Relaxed structures: F-43m BeS(110) on P4/nmm Ba2OTe(001)

3 cells of BeS(110) on 2 of Ba2OTe(001), with [001] along [100]; the film is strained by +3.6% and −2.3% in the plane and −0.7% along its normal. The learned potential PET-MAD placed the film on the substrate, for up to three pairs of terminations. DFT then relaxed up to 6 Å on each side of the interface, with the rest of the substrate held and the rest of the film rigid, and the same atoms of each slab alone.

The interface (16 Ba, 33 Be, 8 O, 33 S and 8 Te atoms), relaxed in r2SCAN+rVV10:
98
Lattice="5.0417 0 0 0 10.0835 0 0 0 50.4" pbc="T T F"
Ba 0.003 2.524 6.966
Ba 0.003 7.565 6.966
Te 2.523 0.003 7.287
Te 2.523 5.045 7.287
O 0.005 2.526 9.346
O 0.005 7.567 9.346
Ba 2.514 2.521 10.247
Ba 2.514 7.563 10.247
Ba 5.036 0 10.252
Ba 5.036 5.042 10.252
O 2.521 0 11.128
O 2.521 5.042 11.128
Te 0 2.521 13.213
Te 0 7.563 13.213
Ba 2.521 0 13.567
Ba 2.521 5.042 13.567
Ba 0 2.521 16.881
Ba 0 7.563 16.881
Te 2.521 0 17.235
Te 2.521 5.042 17.235
O 0 2.521 19.32
O 0 7.563 19.32
Ba 2.519 2.517 20.215
Ba 5.036 5.064 20.21
Ba 2.517 7.558 20.197
Ba 5.036 10.056 20.21
O 2.523 0.038 21.084
O 2.522 4.991 21.087
Te 0.007 7.555 22.998
Ba 2.473 5.167 23.536
Ba 2.471 9.942 23.532
Te 0.061 2.51 23.629
Be 4.486 2.501 26.198
S 3.202 7.539 26.346
S 3.283 0.813 26.395
S 3.279 4.185 26.394
Be 4.242 5.879 26.81
Be 4.243 9.2 26.806
S 0.747 2.498 27.972
Be 2.027 0.861 28.052
Be 2.026 4.135 28.053
S 0.774 5.855 28.09
Be 2.007 7.54 28.07
S 0.774 9.225 28.089
Be 4.558 2.498 29.731
S 3.27 0.826 29.782
S 3.27 4.171 29.782
Be 4.533 5.85 29.803
S 3.272 7.54 29.784
Be 4.532 9.23 29.803
Be 2.022 0.817 31.48
S 0.754 2.498 31.481
Be 2.022 4.178 31.48
S 0.754 5.859 31.481
Be 2.022 7.539 31.48
S 0.754 9.22 31.481
S 3.275 0.818 33.188
Be 4.542 2.497 33.188
S 3.275 4.179 33.188
Be 4.542 5.858 33.188
S 3.275 7.54 33.188
Be 4.542 9.22 33.188
Be 2.022 0.817 34.896
S 0.754 2.498 34.896
Be 2.022 4.178 34.896
S 0.754 5.859 34.896
Be 2.022 7.539 34.896
S 0.754 9.22 34.896
S 3.275 0.818 36.603
Be 4.542 2.497 36.603
S 3.275 4.179 36.603
Be 4.542 5.858 36.603
S 3.275 7.54 36.603
Be 4.542 9.22 36.603
Be 2.022 0.817 38.311
S 0.754 2.498 38.311
Be 2.022 4.178 38.311
S 0.754 5.859 38.311
Be 2.022 7.539 38.311
S 0.754 9.22 38.311
S 3.268 0.816 40.017
Be 4.537 2.496 39.989
S 3.268 4.177 40.017
Be 4.537 5.857 39.989
S 3.268 7.538 40.017
Be 4.537 9.219 39.989
S 0.757 2.496 41.707
S 0.757 5.857 41.707
S 0.757 9.219 41.707
Be 2.019 0.815 41.756
Be 2.019 4.176 41.756
Be 2.019 7.537 41.756
Be 4.195 2.494 42.982
Be 4.195 5.855 42.982
Be 4.195 9.216 42.982
S 3.22 0.813 43.478
S 3.22 4.174 43.478
S 3.22 7.535 43.478

The strained slab of F-43m BeS(110) alone (33 Be and 33 S atoms), relaxed in r2SCAN+rVV10:
66
Lattice="5.0417 0 0 0 10.0835 0 0 0 30.24" pbc="T T F"
S 3.237 0.816 6.526
S 3.237 4.177 6.527
S 3.237 7.538 6.527
Be 4.222 2.497 7
Be 4.221 5.858 7
Be 4.221 9.219 7
Be 2.027 0.816 8.239
Be 2.027 4.178 8.239
Be 2.027 7.539 8.239
S 0.764 2.497 8.296
S 0.763 5.859 8.296
S 0.763 9.219 8.296
S 3.27 0.817 9.997
Be 4.543 2.498 10.019
S 3.27 4.178 9.997
Be 4.543 5.859 10.019
S 3.27 7.539 9.998
Be 4.543 9.22 10.019
Be 2.027 0.817 11.705
S 0.759 2.498 11.705
Be 2.027 4.178 11.705
S 0.759 5.86 11.705
Be 2.027 7.539 11.705
S 0.759 9.221 11.705
S 3.28 0.818 13.413
Be 4.548 2.498 13.413
S 3.28 4.179 13.413
Be 4.548 5.859 13.413
S 3.28 7.54 13.413
Be 4.548 9.22 13.413
Be 2.027 0.817 15.12
S 0.759 2.498 15.12
Be 2.027 4.178 15.12
S 0.759 5.86 15.12
Be 2.027 7.539 15.12
S 0.759 9.221 15.12
S 3.28 0.818 16.828
Be 4.548 2.498 16.828
S 3.28 4.179 16.828
Be 4.548 5.859 16.828
S 3.28 7.54 16.828
Be 4.548 9.22 16.828
Be 2.027 0.817 18.536
S 0.759 2.498 18.536
Be 2.027 4.178 18.536
S 0.759 5.86 18.536
Be 2.027 7.539 18.536
S 0.759 9.221 18.536
S 3.273 0.817 20.241
Be 4.543 2.497 20.214
S 3.273 4.178 20.241
Be 4.543 5.858 20.214
S 3.273 7.539 20.241
Be 4.543 9.219 20.214
S 0.763 2.497 21.932
S 0.763 5.858 21.932
S 0.763 9.219 21.932
Be 2.025 0.815 21.98
Be 2.025 4.177 21.98
Be 2.025 7.538 21.98
Be 4.201 2.494 23.207
Be 4.201 5.856 23.207
Be 4.201 9.217 23.207
S 3.226 0.813 23.703
S 3.226 4.175 23.703
S 3.226 7.536 23.703
